Relaxed surfaces of RbNb3Se3 (P21/m)

Miller indices refer to the conventional cell with roughly a = 9.4 Å, b = 4.6 Å, c = 9.6 Å, beta = 119.4°. A slab's termination, or an adsorbate's site, needn't be the most stable one. Unless it was free, the lattice is the bulk crystal's, which may come from another functional.

A (10-1) slab (12 Nb, 4 Rb and 12 Se atoms, net moment 1.2 μB), relaxed in r2SCAN:
28
Lattice="4.6373 0 0 0 9.5909 0 0 0 30.1007" pbc="T T F"
Se 3.478 8.384 7.962
Se 1.159 5.245 8.456
Rb 3.478 2.329 8.563
Nb 1.159 7.868 9.132
Nb 3.478 6.133 9.439
Se 1.159 0.601 10.453
Nb 3.478 8.507 10.714
Nb 1.159 5.983 11.112
Se 3.478 4.297 11.386
Nb 1.159 8.367 12.39
Nb 3.478 6.626 12.667
Se 3.478 9.23 13.378
Rb 1.159 2.569 13.489
Se 1.159 6.128 13.88
Se 3.478 3.672 16.221
Rb 3.478 7.232 16.612
Se 1.159 0.571 16.722
Nb 1.159 3.174 17.434
Nb 3.478 1.434 17.711
Se 1.159 5.504 18.715
Nb 3.478 3.817 18.989
Nb 1.159 1.294 19.387
Se 3.478 9.2 19.648
Nb 1.159 3.667 20.662
Nb 3.478 1.933 20.969
Rb 1.159 7.472 21.537
Se 3.478 4.555 21.645
Se 1.159 1.416 22.139

A (001) slab (12 Nb, 4 Rb and 12 Se atoms, net moment 1.2 μB), relaxed in r2SCAN:
28
Lattice="4.6373 0 0 0 9.4931 0 0 0 30.1322" pbc="T T F"
Se 3.478 5.864 7.934
Rb 3.478 0.181 8.336
Se 1.159 2.815 8.56
Nb 1.159 5.421 9.115
Nb 3.478 3.905 9.882
Se 1.159 7.817 10.36
Nb 3.478 6.499 10.557
Nb 1.159 2.893 11.223
Se 3.478 1.59 11.437
Nb 1.159 5.509 11.881
Nb 3.478 4.01 12.61
Se 3.478 6.601 13.223
Rb 1.159 9.236 13.702
Se 1.159 3.576 13.839
Se 3.478 1.163 16.293
Rb 3.478 4.996 16.43
Se 1.159 7.631 16.909
Nb 1.159 0.729 17.522
Nb 3.478 8.723 18.251
Se 1.159 3.148 18.695
Nb 3.478 1.846 18.909
Nb 1.159 7.733 19.576
Se 3.478 6.415 19.772
Nb 1.159 0.834 20.25
Nb 3.478 8.811 21.017
Se 3.478 1.924 21.572
Rb 1.159 4.558 21.796
Se 1.159 8.368 22.198

A (10-2) slab (18 Nb, 6 Rb and 18 Se atoms, net moment 1.2 μB), relaxed in r2SCAN:
42
Lattice="4.6373 0 0 0 16.4948 0 0 0 31.7564" pbc="T T F"
Se 1.159 3.694 8.015
Se 3.478 6.653 9.106
Nb 3.478 3.96 9.216
Nb 1.159 5.626 9.86
Se 3.478 1.432 10.064
Nb 1.159 3.029 10.665
Rb 1.159 15.545 11.193
Rb 3.478 9.414 11.413
Nb 3.478 5.406 11.553
Se 1.159 6.997 12.155
Nb 3.478 2.831 12.324
Se 1.159 12.042 12.707
Nb 1.159 4.465 12.953
Se 1.159 1.799 13.167
Se 3.478 14.956 13.871
Nb 3.478 12.264 14.058
Se 3.478 4.74 14.232
Nb 1.159 13.915 14.699
Se 3.478 9.691 14.802
Nb 1.159 11.308 15.399
Rb 1.159 7.2 15.758
Rb 3.478 1.33 15.999
Nb 3.478 13.717 16.357
Se 1.159 15.334 16.954
Nb 3.478 11.11 17.057
Se 1.159 3.79 17.525
Nb 1.159 12.761 17.698
Se 1.159 10.069 17.886
Se 3.478 6.732 18.589
Nb 3.478 4.065 18.804
Se 3.478 12.983 19.049
Nb 1.159 5.699 19.432
Se 3.478 1.533 19.601
Nb 1.159 3.124 20.203
Rb 1.159 15.611 20.343
Rb 3.478 9.48 20.563
Nb 3.478 5.501 21.091
Se 1.159 7.099 21.692
Nb 3.478 2.904 21.897
Nb 1.159 4.57 22.541
Se 1.159 1.877 22.65
Se 3.478 4.836 23.742

A (100) slab (12 Nb, 4 Rb and 12 Se atoms, net moment 1.2 μB), relaxed in r2SCAN:
28
Lattice="4.6373 0 0 0 9.5984 0 0 0 30.0035" pbc="T T F"
Se 1.159 8.39 8.131
Rb 1.159 2.383 8.257
Se 3.478 5.28 8.35
Nb 1.159 6.074 9.406
Nb 3.478 7.743 9.662
Se 3.478 0.809 10.454
Nb 1.159 9.101 10.683
Nb 3.478 5.44 11.055
Se 1.159 4.145 11.298
Nb 1.159 6.788 12.05
Nb 3.478 8.436 12.309
Se 1.159 9.222 13.366
Se 3.478 6.129 13.636
Rb 3.478 2.568 13.798
Rb 1.159 7.031 16.205
Se 1.159 3.469 16.368
Se 3.478 0.377 16.637
Nb 1.159 1.162 17.694
Nb 3.478 2.81 17.953
Se 3.478 5.454 18.705
Nb 1.159 4.159 18.949
Nb 3.478 0.497 19.321
Se 1.159 8.79 19.55
Nb 1.159 1.855 20.342
Nb 3.478 3.525 20.597
Se 1.159 4.319 21.653
Rb 3.478 7.215 21.746
Se 3.478 1.209 21.872
